Relaxed structures: P63mc BeO(10-10) on Pnma BaSi2O5(100)

6 cells of BeO(10-10) on 2 of BaSi2O5(100), with [1-21-1] along [01-1]; the film is strained by +2.6% and −2.9% in the plane and +0.3% along its normal. The learned potential PET-MAD placed the film on the substrate, for up to three pairs of terminations. DFT then relaxed up to 6 Å on each side of the interface, with the rest of the substrate held and the rest of the film rigid, and the same atoms of each slab alone.

The interface (12 Ba, 84 Be, 144 O and 24 Si atoms), relaxed in r2SCAN+rVV10:
264
Lattice="4.5807 7.658 0 -4.5807 7.658 0 0 0 50.4" pbc="T T F"
Ba -1.319 9.575 7.439
Ba 3.262 9.575 7.439
O 1.185 3.424 7.787
O -3.397 8.065 7.784
O 1.184 8.065 7.784
O 1.185 11.082 7.787
O 0.204 5.745 8.759
O 0.204 13.403 8.759
Si 0.653 4.213 9.042
Si -3.927 7.277 9.041
Si 0.653 7.277 9.041
Si 0.653 11.871 9.042
O -0.703 3.428 9.568
O -0.7 8.063 9.569
O 3.881 8.063 9.569
O -0.703 11.086 9.568
O 1.588 4.273 10.393
O -2.988 7.214 10.389
O 1.592 7.214 10.389
O 1.588 11.931 10.393
Si -1.661 3.472 10.892
Si -1.66 8.017 10.892
Si 2.921 8.017 10.892
Si -1.661 11.13 10.892
O -2.103 9.573 11.172
O 2.478 9.573 11.172
O -1.083 4.107 12.213
O -1.083 7.38 12.213
O 3.498 7.38 12.213
O -1.083 11.765 12.213
Ba 0.996 5.744 12.783
Ba 0.996 13.401 12.783
Ba -0.996 1.914 13.958
Ba -0.996 9.572 13.958
O 1.083 3.551 14.528
O -3.498 7.936 14.528
O 1.083 7.936 14.528
O 1.083 11.209 14.528
O -2.433 5.744 15.55
O 2.148 5.744 15.55
Si 1.669 4.201 15.844
Si -2.912 7.286 15.844
Si 1.669 7.286 15.844
Si 1.669 11.859 15.844
O -1.591 3.376 16.34
O -1.591 8.111 16.34
O 2.99 8.111 16.34
O -1.591 11.034 16.34
O 0.7 4.282 17.16
O -3.881 7.205 17.16
O 0.7 7.205 17.16
O 0.7 11.94 17.16
Si -0.622 3.457 17.657
Si -0.622 8.03 17.657
Si 3.959 8.03 17.657
Si -0.622 11.115 17.657
O -0.142 1.914 17.95
O -0.142 9.572 17.95
O -1.207 4.107 18.972
O -1.207 7.38 18.972
O 3.373 7.38 18.972
O -1.207 11.765 18.972
Ba -3.287 5.743 19.542
Ba 1.294 5.744 19.542
Ba -1.294 9.572 20.717
Ba 3.287 9.572 20.717
O 1.143 3.535 21.172
O 1.156 11.187 21.25
O 0.937 8.153 21.427
O -2.804 7.588 21.454
O 0.299 5.775 22.323
Si 0.608 4.173 22.517
Si 0.625 11.717 22.639
O 0.324 13.328 22.562
Si 0.778 7.298 22.744
Si -3.53 7.128 22.772
O -0.778 3.411 22.919
O -0.131 0.541 23.128
O -0.763 10.963 23.081
O 2.164 7.118 23.57
O 1.517 4.074 23.853
O -0.198 7.816 23.966
O 1.539 11.498 23.971
O -2.616 6.957 24.137
Si 3.372 7.935 24.346
Si -1.531 3.324 24.376
Si -1.719 10.998 24.427
O -2.119 9.452 24.711
O 2.84 9.418 24.762
Si -1.547 7.961 24.881
O -0.975 4.254 25.514
O 3.807 7.045 25.553
O -1.263 11.813 25.694
Ba 1.129 5.895 25.837
Ba 1.024 12.955 26.08
O -1.291 7.488 26.399
Be -1.502 7.925 27.984
O -2.289 9.256 28.245
O 0.014 0.301 28.315
O -2.288 4.137 28.298
O 0.044 5.381 28.297
O 2.294 6.652 28.272
O 0.04 10.521 28.283
Be -1.496 2.852 28.454
Be 3.084 5.385 28.529
Be 0.78 9.226 28.482
Be 0.793 4.093 28.557
Be -3.797 6.738 28.646
Be -1.419 5.289 28.936
Be 3.157 7.827 28.9
O -0.003 7.97 28.936
Be -3.678 9.1 28.908
Be -1.415 10.339 28.891
O -0.019 2.868 29.008
O 2.289 4.145 29.016
Be 0.859 6.558 28.985
O -2.283 6.709 28.951
O 2.288 9.258 28.963
Be 0.881 11.619 29.008
O 0 13.085 29.006
Be -0.309 8.461 30.541
Be -0.296 3.363 30.62
Be 2.005 4.639 30.629
O -1.141 4.789 30.579
O 1.15 6.062 30.587
Be -2.536 7.219 30.57
O 3.433 7.333 30.581
O -3.425 8.613 30.579
Be 2.005 9.739 30.61
O -1.139 9.888 30.569
O 1.153 11.164 30.594
Be -0.292 13.585 30.646
Be -0.263 0.79 31.339
O 1.139 8.613 31.346
Be -2.554 9.72 31.336
Be -0.277 10.986 31.348
O -1.148 2.229 31.363
O 1.142 3.509 31.364
Be -2.559 4.632 31.351
Be -0.276 5.904 31.351
O -3.425 6.073 31.351
Be 2.014 7.185 31.35
O -1.135 7.338 31.354
O -1.142 12.441 31.37
O 0.001 0.318 32.902
Be -1.422 2.719 32.913
Be 0.868 3.996 32.913
O -2.289 4.147 32.902
O 0.001 5.423 32.902
Be -3.713 6.548 32.913
O 2.292 6.7 32.902
Be -1.422 7.825 32.913
Be 0.868 9.101 32.913
O -2.289 9.252 32.902
O 0.001 10.529 32.902
Be -1.422 12.93 32.913
O 0.004 2.872 33.703
O 2.295 4.148 33.703
Be -1.425 5.271 33.692
Be 0.866 6.547 33.692
O -2.286 6.701 33.703
Be 3.156 7.823 33.692
O 0.004 7.977 33.703
Be -3.715 9.1 33.692
O 2.295 9.254 33.703
Be -1.425 10.376 33.692
Be 0.866 11.652 33.692
O 0.004 13.083 33.703
Be -0.277 3.357 35.248
Be 2.013 4.634 35.248
O -1.144 4.785 35.237
O 1.147 6.061 35.237
Be -2.567 7.186 35.248
O 3.437 7.338 35.237
Be -0.277 8.463 35.248
O -3.434 8.614 35.237
Be 2.013 9.739 35.248
O -1.144 9.89 35.237
O 1.147 11.167 35.237
Be -0.277 13.568 35.248
Be -0.28 0.803 36.027
O -1.141 2.234 36.039
O 1.149 3.51 36.039
Be -2.57 4.632 36.027
Be -0.28 5.909 36.027
O -3.431 6.063 36.039
Be 2.011 7.185 36.027
O -1.141 7.339 36.039
O 1.149 8.616 36.039
Be -2.57 9.738 36.027
Be -0.28 11.014 36.027
O -1.141 12.444 36.039
O 0.001 0.318 37.572
Be -1.422 2.719 37.583
Be 0.868 3.996 37.583
O -2.289 4.147 37.572
O 0.001 5.423 37.572
Be -3.713 6.548 37.583
O 2.292 6.7 37.572
Be -1.422 7.825 37.583
Be 0.868 9.101 37.583
O -2.289 9.252 37.572
O 0.001 10.529 37.572
Be -1.422 12.93 37.583
O 0.004 2.872 38.374
O 2.295 4.148 38.374
Be -1.425 5.271 38.363
Be 0.866 6.547 38.363
O -2.286 6.701 38.374
Be 3.156 7.823 38.363
O 0.004 7.977 38.374
Be -3.715 9.1 38.363
O 2.295 9.254 38.374
Be -1.425 10.376 38.363
Be 0.866 11.652 38.363
O 0.004 13.083 38.374
Be -0.27 3.345 39.926
Be 2.02 4.622 39.926
O -1.143 4.782 39.909
O 1.147 6.058 39.909
Be -2.561 7.174 39.926
O 3.438 7.335 39.909
Be -0.27 8.45 39.926
O -3.433 8.611 39.909
Be 2.02 9.727 39.926
O -1.143 9.887 39.909
O 1.147 11.164 39.909
Be -0.27 13.556 39.926
Be -0.288 0.816 40.65
O -1.138 2.228 40.692
O 1.152 3.504 40.692
Be -2.578 4.645 40.65
Be -0.288 5.921 40.65
O -3.428 6.057 40.692
Be 2.002 7.197 40.65
O -1.138 7.333 40.692
O 1.152 8.61 40.692
Be -2.578 9.75 40.65
Be -0.288 11.026 40.65
O -1.138 12.439 40.692
O -0.003 0.311 42.274
Be -1.414 2.706 42.344
Be 0.876 3.982 42.344
O -2.293 4.141 42.274
O -0.003 5.417 42.274
Be -3.704 6.535 42.344
O 2.288 6.693 42.274
Be -1.414 7.811 42.344
Be 0.876 9.088 42.344
O -2.293 9.246 42.274
O -0.003 10.522 42.274
Be -1.414 12.917 42.344
Be 0.786 1.573 42.757
Be -1.504 5.402 42.757
Be 0.786 6.679 42.757
Be 3.077 7.955 42.757
Be -1.504 10.508 42.757
Be 0.787 11.784 42.757
O 0.018 2.843 42.989
O 2.308 4.119 42.989
O -2.273 6.672 42.989
O 0.018 7.948 42.989
O 2.308 9.225 42.989
O 0.018 13.053 42.989

The strained slab of P63mc BeO(10-10) alone (84 Be and 84 O atoms), relaxed in r2SCAN+rVV10:
168
Lattice="4.5807 7.658 0 -4.5807 7.658 0 0 0 28" pbc="T T F"
O 0.024 0.299 6.638
O -2.266 4.128 6.638
O 0.024 5.404 6.638
O 2.315 6.681 6.638
O -2.266 9.233 6.638
O 0.024 10.51 6.638
Be -1.499 2.859 6.859
Be 0.792 4.135 6.859
Be 3.082 5.412 6.859
Be -3.789 6.688 6.859
Be -1.499 7.964 6.859
Be 0.791 9.241 6.859
O 0.001 2.878 7.348
O 2.291 4.154 7.348
Be -1.409 5.268 7.276
Be 0.881 6.545 7.275
O -2.289 6.707 7.348
Be 3.172 7.822 7.276
O 0.001 7.983 7.348
Be -3.699 9.098 7.276
O 2.291 9.26 7.348
Be -1.409 10.374 7.276
Be 0.881 11.65 7.276
O 0.001 13.089 7.348
O -1.135 4.789 8.941
O 1.155 6.066 8.941
O 3.445 7.342 8.941
O -3.426 8.618 8.941
O -1.136 9.895 8.941
O 1.155 11.171 8.941
Be -0.283 3.376 8.976
Be 2.007 4.652 8.977
Be -2.573 7.205 8.977
Be -0.283 8.482 8.976
Be 2.007 9.757 8.977
Be -0.283 13.586 8.977
Be -0.267 0.797 9.706
O -1.139 2.24 9.722
O 1.151 3.516 9.722
Be -2.557 4.627 9.706
Be -0.266 5.903 9.706
O -3.43 6.069 9.722
Be 2.024 7.179 9.706
O -1.139 7.345 9.722
O 1.151 8.621 9.723
Be -2.557 9.732 9.706
Be -0.266 11.008 9.706
O -1.14 12.45 9.722
O 0.006 0.325 11.264
Be -1.418 2.726 11.275
Be 0.872 4.002 11.275
O -2.285 4.153 11.264
O 0.006 5.43 11.264
Be -3.708 6.555 11.275
O 2.296 6.706 11.264
Be -1.418 7.831 11.275
Be 0.872 9.107 11.275
O -2.285 9.259 11.264
O 0.006 10.535 11.264
Be -1.418 12.937 11.275
O 0.008 2.878 12.066
O 2.299 4.155 12.066
Be -1.42 5.277 12.054
Be 0.87 6.553 12.054
O -2.282 6.707 12.066
Be 3.16 7.83 12.054
O 0.008 7.984 12.066
Be -3.711 9.106 12.054
O 2.299 9.26 12.066
Be -1.42 10.382 12.054
Be 0.87 11.659 12.054
O 0.008 13.089 12.066
Be -0.273 3.364 13.61
Be 2.017 4.64 13.61
O -1.139 4.792 13.599
O 1.151 6.068 13.599
Be -2.563 7.193 13.61
O 3.441 7.344 13.599
Be -0.273 8.469 13.61
O -3.43 8.621 13.599
Be 2.017 9.746 13.61
O -1.139 9.897 13.599
O 1.151 11.173 13.599
Be -0.273 13.575 13.61
Be -0.275 0.81 14.39
O -1.137 2.24 14.401
O 1.154 3.517 14.401
Be -2.566 4.639 14.39
Be -0.275 5.915 14.39
O -3.427 6.069 14.401
Be 2.015 7.192 14.39
O -1.137 7.346 14.401
O 1.154 8.622 14.401
Be -2.566 9.744 14.39
Be -0.275 11.021 14.39
O -1.137 12.451 14.401
O 0.006 0.325 15.935
Be -1.418 2.726 15.946
Be 0.872 4.002 15.946
O -2.285 4.153 15.935
O 0.006 5.43 15.935
Be -3.708 6.555 15.946
O 2.296 6.706 15.935
Be -1.418 7.831 15.946
Be 0.872 9.107 15.946
O -2.285 9.259 15.935
O 0.006 10.535 15.935
Be -1.418 12.937 15.946
O 0.008 2.878 16.736
O 2.299 4.155 16.736
Be -1.42 5.277 16.725
Be 0.87 6.553 16.725
O -2.282 6.707 16.736
Be 3.16 7.83 16.725
O 0.008 7.984 16.736
Be -3.711 9.106 16.725
O 2.299 9.26 16.736
Be -1.42 10.382 16.725
Be 0.87 11.659 16.725
O 0.008 13.089 16.736
Be -0.266 3.352 18.289
Be 2.024 4.628 18.289
O -1.139 4.788 18.272
O 1.152 6.065 18.272
Be -2.556 7.181 18.289
O 3.442 7.341 18.272
Be -0.266 8.457 18.289
O -3.429 8.617 18.272
Be 2.024 9.733 18.289
O -1.139 9.894 18.272
O 1.152 11.17 18.272
Be -0.266 13.562 18.289
Be -0.284 0.822 19.013
Be -2.574 4.651 19.013
Be -0.284 5.928 19.013
Be 2.007 7.204 19.013
Be -2.574 9.757 19.013
Be -0.284 11.033 19.013
O -1.134 2.235 19.055
O 1.156 3.511 19.055
O -3.424 6.064 19.055
O -1.134 7.34 19.055
O 1.156 8.616 19.055
O -1.134 12.445 19.055
O 0.002 0.318 20.636
O -2.289 4.147 20.636
O 0.002 5.423 20.636
O 2.292 6.7 20.636
O -2.289 9.252 20.636
O 0.002 10.529 20.636
Be -1.41 2.712 20.707
Be 0.881 3.989 20.707
Be -3.7 6.541 20.707
Be -1.41 7.818 20.707
Be 0.881 9.094 20.707
Be -1.41 12.923 20.707
Be 0.791 1.58 21.12
Be -1.5 5.409 21.12
Be 0.791 6.685 21.12
Be 3.081 7.961 21.12
Be -1.5 10.514 21.12
Be 0.791 11.79 21.12
O 0.022 2.849 21.351
O 2.312 4.126 21.351
O -2.268 6.678 21.351
O 0.022 7.955 21.351
O 2.312 9.231 21.351
O 0.022 13.06 21.351
